Relaxed surfaces of Sr5Ta6O20 (P-1)

Miller indices refer to the conventional cell with roughly a = 7.8 Å, b = 5.7 Å, c = 19.3 Å, alpha = 95.6°, beta = 84.2°, gamma = 90.0°. A slab's termination, or an adsorbate's site, needn't be the most stable one. Unless it was free, the lattice is the bulk crystal's, which may come from another functional.

A (101) slab (120 O, 30 Sr and 36 Ta atoms), relaxed in r2SCAN+rVV10:
186
Lattice="5.6535 0 0 2.3859 20.0626 0 0 0 37.6663" pbc="T T F"
O 2.916 17.336 7.061
O 3.132 10.319 7.656
O 6.49 15.086 7.873
Sr 5.347 2.038 8.14
Sr 5.091 8.822 8.228
Ta 2.454 16.054 8.176
O 2.876 1.967 8.257
O 0.971 6.816 8.606
O 3.91 14.95 8.586
O 7.03 12.573 8.939
O 4.025 6.67 9.017
Ta 5.517 13.668 8.981
O 7.247 19.829 9.086
O 1.185 4.026 9.16
Ta 2.662 10.87 9.307
O 4.18 12.41 9.338
Ta 5.49 5.624 9.397
O 4.235 3.903 9.599
O 6.807 9.774 9.664
Sr 5.453 18.007 9.697
Ta 2.587 2.857 9.822
O 2.126 16.839 9.859
O 3.858 9.675 10.154
O 0.954 1.639 10.276
Sr 2.388 7.675 10.532
O 5.758 14.336 10.674
Ta 5.344 0.249 10.795
Sr 2.65 14.085 10.784
O 3.817 1.488 10.935
O 3.644 18.978 11.079
O 5.827 5.902 11.209
O 2.342 11.762 11.476
O 6.747 18.769 11.637
O 4.173 16.263 11.715
Sr 5.569 10.35 11.771
Sr 5.418 3.376 11.898
O 2.355 3.597 11.86
Ta 2.649 17.446 11.905
O 7.053 16.06 12.353
O 3.917 7.739 12.453
O 0.984 8.207 12.556
Ta 5.425 14.851 12.704
O 0.147 0.892 12.772
O 3.901 13.705 12.819
Sr 2.634 0.211 13.01
Ta 5.424 6.871 12.997
O 6.742 13.601 13.192
O 4.284 5.059 13.376
Ta 2.577 11.976 13.367
O 3.967 10.771 13.64
Ta 2.62 4.137 13.687
O 1.382 5.558 13.662
O 2.982 17.931 13.694
O 3.867 2.416 13.949
O 6.898 10.826 13.876
O 1.029 2.94 14.271
Sr 2.654 8.68 14.385
O 5.13 15.636 14.402
Sr 2.566 15.261 14.542
Ta 5.432 1.472 14.592
O 5.2 7.229 14.896
O 6.754 19.859 14.957
O 1.273 0.209 15.23
O 2.844 12.844 15.229
Sr 5.494 4.764 15.62
Ta 2.585 18.614 15.583
O 2.91 4.458 15.729
Sr 5.303 11.307 15.679
O 6.995 17.144 15.828
O 4.147 17.639 16.204
O 1.105 9.209 16.253
Ta 5.402 15.965 16.421
O 5.114 2.137 16.462
O 4.046 9.198 16.455
O 6.706 14.599 16.526
Ta 5.449 8.018 16.748
O 3.814 14.945 16.762
O 1.316 6.471 16.943
Ta 2.581 13.186 17.155
Sr 5.367 19.889 17.21
O 4.224 6.329 17.319
O 7.878 19.153 17.421
Ta 2.652 5.235 17.461
O 6.906 11.931 17.467
O 3.965 12.08 17.653
O 1.056 3.974 17.82
Sr 2.487 9.89 18.197
O 5.644 16.558 18.233
Ta 5.435 2.599 18.292
Sr 2.546 16.566 18.255
O 3.903 3.79 18.377
O 1.278 1.237 18.612
O 5.683 8.295 18.695
O 2.357 14.073 18.972
O 4.376 1.069 19.054
O 4.137 18.578 19.289
O 2.396 5.81 19.434
Sr 5.494 5.803 19.411
Ta 2.605 19.769 19.374
Sr 5.553 12.478 19.469
O 6.984 18.394 19.846
O 4.075 10.288 20.014
O 5.816 3.215 20.246
O 6.788 10.437 20.199
Ta 5.388 17.133 20.206
O 3.816 16.039 20.347
Sr 2.673 2.479 20.456
Ta 5.459 9.182 20.511
O 6.724 15.897 20.724
O 4.226 7.423 20.904
Ta 2.591 14.35 20.918
O 1.334 7.769 21.14
O 0.54 0.169 21.204
Ta 2.638 6.404 21.245
O 3.994 13.17 21.211
O 6.935 13.16 21.414
O 3.893 4.73 21.463
O 1.045 5.224 21.838
O 5.13 17.91 21.937
Sr 2.737 11.061 21.987
Sr 2.546 17.604 22.046
Ta 5.455 3.754 22.084
O 4.381 2.097 22.436
O 5.196 9.524 22.437
O 1.286 2.51 22.71
O 2.84 15.139 22.77
Ta 0.222 0.834 23.075
Sr 5.474 7.107 23.124
O 2.91 6.732 23.264
Sr 5.386 13.688 23.281
O 7.011 19.428 23.395
O 4.173 19.952 23.717
O 6.795 11.543 23.79
O 5.058 4.438 23.972
O 4.073 11.598 24.026
O 6.658 16.81 24.004
Ta 5.42 18.231 23.979
Ta 5.463 10.392 24.299
O 3.756 17.309 24.29
O 1.298 8.767 24.475
Sr 3.02 2.095 24.656
Ta 2.616 15.498 24.669
O 4.139 8.663 24.847
O 5.507 1.414 24.894
Ta 2.615 7.518 24.963
O 7.056 14.161 25.11
O 4.123 14.629 25.213
O 0.987 6.308 25.313
Ta 5.391 4.922 25.762
O 5.685 18.771 25.806
Sr 2.622 18.992 25.768
Sr 2.471 12.019 25.896
O 1.293 3.599 26.03
O 3.867 6.105 25.952
O 5.698 10.606 26.19
O 2.213 16.466 26.457
O 4.396 3.391 26.588
O 1.837 0.818 26.732
Ta 0.31 2.056 26.872
Sr 5.39 8.284 26.882
O 2.282 8.033 26.992
Sr 5.652 14.693 27.135
O 4.701 0.667 27.39
O 4.182 12.693 27.513
O 5.914 5.529 27.807
Ta 5.453 19.512 27.845
Sr 2.587 4.361 27.969
O 6.886 12.594 28.002
O 3.805 18.465 28.067
O 3.86 9.958 28.328
Ta 2.55 16.744 28.269
Ta 5.378 11.499 28.359
O 6.855 18.342 28.506
O 0.793 2.539 28.58
O 4.015 15.698 28.649
Ta 2.523 8.7 28.685
O 6.664 9.796 28.728
O 4.13 7.419 29.08
O 7.069 15.553 29.06
O 2.778 0.339 29.41
Sr 2.949 13.546 29.438
Sr 0.307 0.268 29.526
Ta 5.586 6.314 29.491
O 1.55 7.282 29.793
O 4.908 12.049 30.011
O 5.123 5.033 30.605

A (211) slab (160 O, 40 Sr and 48 Ta atoms), relaxed in r2SCAN+rVV10 with the first 128 atoms held:
248
Lattice="13.7664 0 0 -6.044 19.4076 0 0 0 30.4288" pbc="T T F"
O 1.198 6.534 12.025
O 2.184 10.425 12.041
O 6.416 14.892 12.068
O -2.649 19.134 12.055
O 7.671 6.567 12.315
O 8.703 13.238 12.336
Ta -3.678 17.412 12.255
Ta 3.235 17.405 12.301
O 9.953 2.587 12.368
Sr -0.254 18.114 12.416
O 10.125 5.244 12.512
O 3.205 2.554 12.557
O 2.077 13.176 12.723
O -4.77 15.866 12.679
Sr 12.456 0.305 12.82
Ta 8.967 1.014 12.935
O 3.499 5.181 12.899
O 4.531 11.852 12.921
O 2.249 15.832 12.867
Ta 2.113 1.007 12.98
O 5.786 3.527 13.167
O 10.018 7.994 13.195
O -2.762 11.886 13.21
O -4.96 18.693 13.18
O 3.233 7.967 13.348
O 12.253 3.704 13.488
O -0.363 10.313 13.546
Sr 4.29 14.341 13.478
Ta 0.872 14.418 13.487
Ta 7.743 14.416 13.464
Sr -2.598 14.469 13.492
O 2.123 18.648 13.463
O 0.631 2.027 13.713
O 6.664 10.244 13.738
O 4.59 17.082 13.688
Ta 2.113 6.584 13.804
Ta 9.001 6.568 13.808
Sr 5.61 7.91 13.979
O 1.05 4.725 14.144
Sr -1.462 7.931 14.112
O -0.496 13.235 14.131
O -0.348 15.992 14.144
O -2.831 17.124 14.074
O 10.39 0.801 14.348
O 7.907 1.933 14.279
O 8.055 4.69 14.292
Sr 9.021 9.994 14.31
O 6.508 13.2 14.278
Sr 1.949 10.015 14.443
Ta 5.446 11.341 14.618
Ta -1.442 11.357 14.615
O 2.969 0.843 14.734
O 0.894 7.681 14.684
O 6.927 15.898 14.71
Ta 6.686 3.507 14.935
Sr 10.157 3.456 14.93
Sr 3.269 3.584 14.944
O 7.921 7.612 14.877
O 9.072 14.221 14.935
Ta -0.184 3.509 14.959
O -0.608 18.685 14.959
O 4.325 9.958 15.074
O 10.321 6.039 15.212
O -2.46 9.931 15.228
O 6.474 18.639 15.242
O 1.772 14.398 15.255
Ta 5.445 16.918 15.442
O 3.028 6.073 15.502
O 4.06 12.744 15.523
Ta -1.408 16.911 15.488
O 5.309 2.093 15.555
Sr -4.897 17.62 15.603
O 12.328 2.059 15.744
O 5.482 4.749 15.699
O -2.567 12.681 15.91
O 4.353 15.371 15.866
Sr 1.769 19.219 16.007
Ta 4.323 0.52 16.122
O -1.145 4.687 16.086
O -0.112 11.358 16.108
O -2.394 15.338 16.054
Ta 11.236 0.513 16.167
O 1.143 3.033 16.355
O 5.375 7.5 16.382
O 6.361 11.392 16.398
O 4.163 18.199 16.367
O -1.41 7.473 16.536
O 7.609 3.21 16.675
O 8.76 9.818 16.733
Sr -0.354 13.847 16.665
Ta -3.771 13.924 16.674
Ta 3.1 13.922 16.651
Sr 6.525 13.975 16.679
O -2.521 18.154 16.651
O 9.755 1.533 16.9
O 2.021 9.75 16.925
O -0.053 16.588 16.875
Ta 4.358 6.073 16.995
Ta 11.236 6.09 16.991
Sr 0.967 7.416 17.166
O 10.173 4.231 17.332
Sr 7.661 7.437 17.299
O 8.627 12.741 17.318
O 8.775 15.498 17.331
O 6.292 16.63 17.261
O 5.746 0.306 17.535
O 3.263 1.439 17.466
O 3.411 4.196 17.479
Sr 4.377 9.5 17.497
O 1.865 12.706 17.465
Sr -2.694 9.521 17.63
Ta 0.802 10.847 17.805
Ta 7.681 10.863 17.802
O 12.092 0.349 17.921
O 10.017 7.187 17.871
O 2.284 15.403 17.897
Ta 2.043 3.013 18.122
Sr 5.513 2.962 18.118
Ta 8.939 3.015 18.146
Sr 12.392 3.09 18.131
O 3.278 7.118 18.064
O 4.429 13.726 18.122
O -5.251 18.191 18.146
O -0.318 9.464 18.261
O 5.678 5.545 18.399
O 6.663 9.437 18.415
O -2.871 13.904 18.442
O 1.831 18.145 18.429
O 6.436 18.126 7.881
O 2.276 17.027 8.314
O 0.834 0.354 8.702
O -2.906 15.417 8.954
O 8.1 0.268 9.093
Sr 4.238 18.496 9.109
O 0.421 3.237 9.201
Ta 0.988 17.917 9.239
O -0.43 19.394 9.23
O -0.461 13.797 9.318
Ta 7.548 18.062 9.293
O 7.642 3.1 9.457
O 0.674 7.652 9.485
O 6.418 13.665 9.558
O -0.268 16.568 9.618
Sr 3.266 0.408 9.695
O 7.972 7.502 9.674
Ta -0.042 1.656 9.822
O 6.885 16.333 9.815
Ta 6.833 1.565 9.886
O 8.92 12.203 9.9
Sr 8.859 14.577 9.932
Sr 1.738 14.712 9.98
O 1.908 12.353 10.078
Ta -1.574 15.007 10.109
O 3.14 4.242 10.355
O 4.354 10.781 10.37
Ta 5.544 14.956 10.443
O 6.54 19.234 10.353
O -4.493 17.738 10.46
O 5.155 2.325 10.582
O -2.402 10.743 10.559
O 5.81 5.189 10.77
Ta -0.208 6.865 10.809
Ta 6.668 6.912 10.773
Sr 10.094 8.636 10.766
O 4.198 16.601 10.791
O -1.205 5.139 10.9
Sr 3.107 8.617 10.854
O 4.044 13.882 10.942
O 12.265 2.405 11.002
O 1.706 17.752 10.979
Sr 6.722 11.354 11.089
Sr -0.249 11.862 11.127
O -2.663 13.668 11.103
O 1.232 1.432 11.169
O 5.506 8.206 11.29
Ta 10.071 11.84 11.304
Ta 3.185 11.851 11.329
O -1.375 8.013 11.546
O 7.53 1.342 11.639
Ta 4.406 3.951 11.602
O -2.169 16.462 11.61
Sr 1.227 3.979 11.655
Sr 7.817 3.986 11.81
O -0.06 14.649 11.821
O 4 19.206 11.769
Ta 11.394 3.929 11.892
O 8.929 10.388 11.866
Ta 0.735 16.528 18.496
O 0.572 1.71 18.732
O 0.819 4.367 18.736
O -1.67 5.56 18.693
O -0.694 12.126 18.685
Ta 7.822 16.469 18.775
Sr 4.413 17.262 18.76
O 7.644 1.662 18.93
O 9.232 10.861 19.146
O -0.199 14.873 19.101
O 8.071 4.299 19.153
Sr -2.8 18.696 19.165
O 6.646 12.193 19.293
Ta 13.63 0.003 19.427
O 6.696 14.829 19.365
Ta 6.723 0.055 19.538
O 10.253 2.488 19.612
O 0.915 7.052 19.64
O 1.762 11.025 19.56
O -0.353 17.631 19.608
O 2.993 2.873 19.794
O 7.818 7.1 19.773
Ta -1.387 13.353 19.834
Ta 5.252 13.622 19.779
Sr 8.819 13.587 19.778
O 6.631 17.696 19.795
Sr 1.961 13.701 20.014
O -4.686 15.996 19.998
O 4.252 9.392 20.064
O 5.022 0.884 20.157
Ta -0.115 5.595 20.233
Sr 3.277 5.762 20.239
Ta 6.754 5.591 20.319
Sr 10.139 6.359 20.299
O -2.543 9.277 20.439
O 4.148 14.955 20.428
O -4.722 19.381 20.534
O 5.466 3.915 20.576
O 12.548 3.747 20.813
Sr -0.109 8.832 20.826
Sr 6.574 8.861 20.817
Ta 3.119 10.594 20.793
Ta 10.061 10.639 20.788
O 4.071 12.29 20.845
O 12.513 0.867 20.896
O -2.89 12.418 20.854
O 7.691 0.041 21.026
Ta 11.383 2.338 21.099
O 5.466 6.69 21.103
O -1.284 6.685 21.206
O -0.172 13.252 21.161
Ta 4.654 2.37 21.423
Sr 1.173 2.481 21.414
O 1.185 4.958 21.386
O 7.974 5.08 21.614
Sr 8.044 2.601 21.723
O 8.686 10.147 21.833
O 2.136 9.834 22.084
O 3.203 2.449 22.502
O 5.97 2.047 22.593
O 10.356 2.44 22.556

A (2-10) slab (160 O, 40 Sr and 48 Ta atoms), relaxed in r2SCAN+rVV10 with the first 128 atoms held:
248
Lattice="13.7672 0 0 -0.8394 19.4075 0 0 0 30.4266" pbc="T T F"
O 10.333 6.04 12.018
O 2.449 9.935 12.04
O 11.994 14.398 12.067
O 7.292 18.641 12.053
O 3.856 6.073 12.312
O 9.719 12.741 12.339
Ta 1.399 16.91 12.308
Ta 8.316 16.917 12.264
O 1.572 2.089 12.364
Sr 4.896 17.62 12.416
O 1.41 4.746 12.52
O 8.324 2.064 12.556
O 2.557 12.686 12.712
O 9.41 15.368 12.676
Sr 11.999 19.219 12.816
Ta 2.568 0.521 12.925
O 8.016 4.69 12.893
O 0.111 11.358 12.92
O 2.395 15.342 12.868
Ta 9.419 0.514 12.968
O 5.74 3.033 13.166
O 1.518 7.497 13.192
O 7.402 11.391 13.215
O 9.603 18.198 13.179
O 8.29 7.478 13.338
O 13.041 3.211 13.486
O 4.998 9.78 13.543
Sr 0.355 13.848 13.475
Ta 3.768 13.919 13.484
Ta 10.669 13.927 13.465
Sr 7.234 13.974 13.501
O 2.52 18.155 13.463
O 10.901 1.527 13.711
O 0.051 16.587 13.69
Ta 2.53 6.09 13.802
Ta 9.417 6.076 13.794
O 11.743 9.786 13.752
Sr 5.924 7.418 13.967
O 10.466 4.221 14.133
Sr 12.994 7.438 14.103
O 5.128 12.73 14.12
O 4.994 15.491 14.146
O 7.473 16.63 14.074
O 1.138 0.307 14.345
O 3.617 1.447 14.273
O 3.483 4.207 14.299
Sr 9.384 9.499 14.316
O 11.912 12.717 14.286
Sr 2.686 9.52 14.453
Ta 6.081 10.847 14.617
Ta 12.96 10.862 14.626
O 8.56 0.35 14.729
O 10.634 7.151 14.667
O 11.477 15.41 14.708
Sr 1.377 2.964 14.919
Ta 4.843 3.019 14.935
Sr 8.256 3.09 14.944
O 3.613 7.158 14.876
O 9.337 13.727 14.933
Ta 11.709 3.01 14.954
O 5.251 18.189 14.957
O 0.321 9.46 15.082
O 1.209 5.546 15.205
O 7.092 9.441 15.227
O 11.936 18.147 15.24
O 2.87 13.904 15.253
O 8.5 5.579 15.499
O 0.595 12.247 15.526
Ta 6.043 16.416 15.494
Ta 12.959 16.423 15.451
O 6.216 1.595 15.551
Sr 9.539 17.126 15.603
O 12.968 1.57 15.743
O 6.053 4.252 15.707
O 7.201 12.192 15.899
O 0.287 14.874 15.863
Sr 2.876 18.725 16.003
Ta 7.211 0.027 16.112
O 12.659 4.196 16.08
O 4.755 10.864 16.107
O 7.038 14.848 16.055
Ta 0.295 0.02 16.155
O 10.384 2.539 16.353
O 6.162 7.003 16.379
O 12.045 10.897 16.402
O 0.479 17.704 16.366
O 12.933 6.984 16.525
O 7.163 17.661 16.65
O 3.917 2.717 16.673
O 9.641 9.286 16.73
Ta 1.545 13.433 16.652
Sr 4.998 13.353 16.662
Ta 8.411 13.425 16.671
Sr 11.877 13.48 16.688
O 1.777 1.033 16.898
O 2.62 9.292 16.939
O 4.694 16.093 16.877
Ta 0.294 5.582 16.981
Ta 7.173 5.596 16.989
Sr 10.568 6.924 17.154
O 1.342 3.727 17.32
Sr 3.87 6.944 17.29
O 9.771 12.236 17.307
O 9.637 14.997 17.333
O 12.117 16.136 17.261
O 8.26 0.952 17.46
O 8.127 3.713 17.486
Sr 0.26 9.005 17.503
O 2.788 12.223 17.473
O 4.942 19.22 17.532
Sr 7.33 9.025 17.64
Ta 3.837 10.368 17.812
Ta 10.724 10.353 17.804
O 1.511 6.657 17.854
O 2.353 14.916 17.895
O 12.364 19.264 17.916
Ta 2.585 2.516 18.141
Sr 6.02 2.47 18.105
Ta 9.486 2.525 18.122
Sr 12.9 2.596 18.131
O 8.257 6.664 18.063
O 0.214 13.233 18.12
O 9.895 17.695 18.144
O 4.964 8.966 18.269
O 5.853 5.052 18.392
O 11.736 8.946 18.414
O 7.514 13.41 18.44
O 2.812 17.653 18.427
O 11.966 17.627 7.883
O 2.359 16.523 8.319
O 9.853 19.277 8.695
O 7.55 14.918 8.96
Sr 0.404 18.001 9.108
O 2.588 19.174 9.096
O 11.101 2.756 9.197
Ta 3.651 17.413 9.242
O 5.073 18.885 9.22
O 5.109 13.289 9.323
Ta 10.859 17.574 9.3
O 3.892 2.593 9.452
O 10.849 7.158 9.479
O 11.99 13.192 9.543
O 4.907 16.06 9.614
O 3.55 7.011 9.676
Sr 7.426 19.28 9.685
Ta 11.566 1.172 9.811
O 11.522 15.854 9.836
Ta 4.703 1.061 9.881
O 9.501 11.7 9.919
Sr 9.55 14.075 9.939
Sr 2.907 14.211 9.976
O 2.732 11.85 10.073
Ta 6.219 14.504 10.114
O 11.868 18.759 10.347
O 8.375 3.764 10.351
O 0.266 10.297 10.376
Ta 12.866 14.47 10.441
O 9.129 17.256 10.459
O 6.384 1.807 10.581
O 7.066 10.232 10.557
O 5.681 4.634 10.752
Ta 4.854 6.373 10.755
Ta 11.742 6.414 10.819
Sr 8.401 8.081 10.813
Sr 1.484 8.174 10.784
O 0.441 16.112 10.793
O 12.755 4.701 10.92
O 0.597 13.393 10.938
O 13.026 1.941 10.987
O 2.937 17.253 10.983
Sr 11.68 10.879 11.108
Sr 4.902 11.356 11.115
O 7.308 13.164 11.107
O 10.297 0.944 11.163
O 6.087 7.577 11.273
Ta 8.34 11.328 11.314
Ta 1.457 11.362 11.333
O 12.849 7.645 11.536
O 4.003 0.843 11.637
Ta 7.113 3.448 11.598
Sr 10.294 3.497 11.633
O 6.81 15.968 11.608
Sr 3.704 3.479 11.818
O 4.701 14.155 11.82
O 0.642 18.713 11.768
Ta 0.134 3.444 11.893
O 9.49 9.876 11.882
Ta 3.902 16.032 18.5
O 10.957 1.213 18.725
O 10.709 3.872 18.743
O 13.184 5.077 18.684
O 5.334 11.643 18.697
Sr 0.219 16.872 18.737
Ta 10.594 15.978 18.775
O 3.878 1.164 18.919
O 3.46 3.794 19.144
O 9.168 10.372 19.136
O 4.833 14.381 19.112
Sr 7.435 18.215 19.16
O 11.731 11.673 19.275
O 11.733 14.327 19.361
Ta 10.818 18.923 19.427
Ta 3.965 18.973 19.533
O 1.27 1.989 19.607
O 2.875 10.494 19.581
O 4.993 17.138 19.607
O 3.698 6.607 19.743
O 10.611 6.559 19.655
O 8.539 2.372 19.795
Ta 6.032 12.875 19.843
Sr 9.591 13.113 19.758
Ta 13.141 13.079 19.768
O 11.783 17.205 19.792
Sr 2.682 13.147 20.029
O 9.342 15.51 20.002
O 0.498 8.632 20.064
O 6.503 0.395 20.156
Ta 11.637 5.105 20.24
Sr 8.239 5.243 20.232
Ta 4.769 5.099 20.301
Sr 1.356 5.965 20.271
O 7.081 8.99 20.488
O 0.507 14.302 20.539
O 9.362 18.888 20.533
O 6.077 3.433 20.568
O 12.737 3.249 20.811
Sr 11.724 8.351 20.802
Ta 1.511 9.982 20.771
Ta 8.352 10.227 20.801
O 0.488 11.62 20.776
O 12.782 0.371 20.89
Sr 4.812 8.348 20.878
O 7.573 12.022 20.872
O 2.99 18.958 21.017
Ta 0.141 1.847 21.096
O 6.04 6.21 21.087
O 12.812 6.195 21.215
O 4.822 12.754 21.173
Ta 6.871 1.884 21.42
Sr 10.353 1.99 21.422
O 10.336 4.462 21.39
O 3.568 4.589 21.608
Sr 3.474 2.119 21.72
O 9.719 9.669 21.837
O 2.48 9.316 22.115
O 8.319 1.963 22.503
O 5.55 1.565 22.585
O 1.166 1.944 22.555

A (113) slab (120 O, 30 Sr and 36 Ta atoms), relaxed in r2SCAN+rVV10 with the first 72 atoms held:
186
Lattice="9.6764 0 0 3.219 24.0758 0 0 0 27.6297" pbc="T T F"
O 1.882 13.132 11.504
O 10.594 21.812 11.535
O 8.304 6.172 11.893
O 3.499 22.931 11.894
Sr 4.947 9.682 11.968
Sr 8.18 22.715 12.007
O 1.605 2.15 12.082
O 9.629 9.466 12.08
O 2.534 10.586 12.44
O 11.245 19.265 12.471
O 7.223 10.814 12.573
O 9.106 14.172 12.62
Sr 6.616 14.362 12.628
O 8.9 3.487 12.658
Ta 3.423 1.626 12.781
Ta 3.329 12.576 12.77
O 4.164 14.211 12.759
O 5.979 23.878 12.757
Ta 1.7 8.914 12.861
O 3.912 3.572 12.983
Ta 9.716 5.288 13.048
O 5.882 6.692 13.04
Sr 9.834 16.726 13.003
Ta 3.303 18.45 13.038
O 8.719 20.37 13.004
Ta 4.957 22.09 12.958
O 2.618 16.727 13.132
O 10.993 24.065 13.085
O 10.527 7.047 13.15
O 7.411 16.722 13.272
O 3.94 20.496 13.288
O 5.174 1.004 13.424
O 3.436 8.15 13.444
Sr 6.471 4.055 13.484
Sr 8.14 8.19 13.721
O 4.776 11.564 13.698
O 5.048 18.06 13.932
Sr 11.361 21.433 13.908
Sr 9.811 1.492 14.146
O 1.432 4.544 14.206
O 6.389 21.474 14.185
O 5.885 9.128 14.341
O 2.414 12.901 14.358
O 8.508 5.559 14.545
O 7.206 12.896 14.498
O 8.974 22.576 14.48
Ta 6.566 0.26 14.582
O 2.693 1.976 14.647
O 10.782 9.253 14.625
Ta 6.522 11.174 14.591
Sr 9.667 12.897 14.626
O 3.942 22.931 14.59
Ta 4.867 7.534 14.671
Ta 3.183 3.921 14.848
Ta 8.125 20.709 14.769
O 3.846 5.746 14.873
O 5.66 15.412 14.87
Ta 6.496 17.048 14.859
O 7.383 2.06 14.972
Sr 3.209 15.261 15.002
O 10.395 15.451 15.01
O 2.602 18.81 15.057
O 8.256 10.358 15.159
O 7.291 19.038 15.19
O 5.001 3.398 15.548
O 9.872 20.157 15.549
Sr 1.645 6.908 15.623
O 6.326 6.692 15.735
Sr 4.877 19.942 15.662
O 11.197 23.452 15.737
O 8.907 7.812 16.095
O 7.942 16.491 16.126
O 7.596 20.68 7.607
O 5.928 0.586 7.824
O 7.052 16.232 7.991
Sr 8.203 1.29 8.37
O 5.147 4.497 8.478
O 2.307 6.972 8.506
O 3.192 11.968 8.507
O 5.717 13.273 8.474
Sr 8.102 18.439 8.501
O 5.075 21.975 8.765
Ta 6.67 14.837 9.069
Ta 6.777 21.254 9.1
Ta 4.833 11.704 9.225
O 4.132 9.658 9.271
O 8.602 3.687 9.424
O 12.102 23.229 9.386
Ta 5.217 0.745 9.472
O 1.451 2.557 9.497
Ta 6.635 4.269 9.459
O 7.278 6.181 9.462
O 9.179 9.435 9.544
O 6.134 19.49 9.545
O 6.34 2.385 9.635
Ta 3.412 7.923 9.559
O 10.949 19.609 9.604
O 7.256 23.291 9.605
Sr 9.699 7.022 9.836
O 6.579 10.813 9.777
Sr 3.642 20.385 9.823
O 8.242 14.29 9.887
Sr 1.594 10.825 9.971
Sr 1.741 0.034 10.102
O 8.378 20.844 10.334
Sr 3.389 4.148 10.404
O 4.657 6.93 10.507
O 5.706 15.456 10.488
O 9.229 11.959 10.638
O 9.666 24.062 10.611
O 10.614 15.531 10.688
O 8.951 1.305 10.839
O 3.959 1.667 10.848
Ta 9.892 3.019 10.801
Ta 8.139 10.34 10.82
O 2.166 8.356 10.861
O 4.418 12.057 10.983
Ta 9.835 13.888 10.997
Sr 3.338 15.796 10.99
O 8.875 18.267 11.033
Ta 9.902 19.863 11.064
Ta 11.489 23.478 11.111
O 5.96 4.669 11.17
O 0.974 4.861 11.235
Ta 6.565 6.695 11.222
O 7.045 8.508 11.199
O 4.041 18.297 11.336
O 5.85 21.468 11.448
Sr 6.622 18.952 11.85
Sr 3.202 10.671 15.779
O 3.975 8.156 16.181
O 5.784 11.327 16.294
O 5.631 0.687 16.395
O 12.456 21.115 16.431
Ta 3.26 22.929 16.408
O 0.646 0.878 16.46
Ta 8.012 6.146 16.519
Ta 9.599 9.761 16.566
O 10.627 11.357 16.596
Sr 6.487 13.828 16.64
Ta 9.666 15.735 16.632
O 5.406 17.567 16.646
Ta 6.39 2.528 16.829
O 2.646 3.881 16.782
O 7.331 4.243 16.791
Ta 11.362 19.284 16.809
O 7.658 21.268 16.769
O 8.887 14.092 16.942
O 9.835 5.562 17.018
O 10.272 17.665 16.992
O 4.119 14.168 17.142
O 5.168 22.693 17.123
Sr 3.216 1.4 17.226
O 1.447 8.78 17.295
Sr 4.865 5.514 17.528
O 11.259 15.334 17.742
Sr 8.231 18.799 17.659
Sr 6.183 9.238 17.807
Sr 9.802 22.601 17.794
O 3.246 18.81 17.853
O 9.942 3.163 17.995
O 2.568 6.333 18.025
O 8.552 10.015 18.025
O 5.154 2.99 18.132
O 3.691 10.134 18.084
O 10.322 20.189 18.086
Ta 6.412 21.7 18.071
Ta 9.647 1.279 18.171
O 7.681 1.861 18.205
Ta 1.389 4.803 18.158
O 7.399 6.394 18.243
O 12.223 23.442 18.167
Ta 4.991 17.919 18.404
O 5.692 19.966 18.359
Ta 3.047 8.37 18.53
Ta 3.155 14.787 18.56
O 4.749 7.648 18.865
Sr 1.723 11.185 19.129
O 6.633 17.656 19.123
O 7.518 22.651 19.124
O 1.458 1.051 19.152
O 4.107 16.351 19.155
Sr 8.079 4.257 19.259
O 2.773 13.391 19.639
O 0.677 4.962 19.806
O 2.229 8.943 20.023
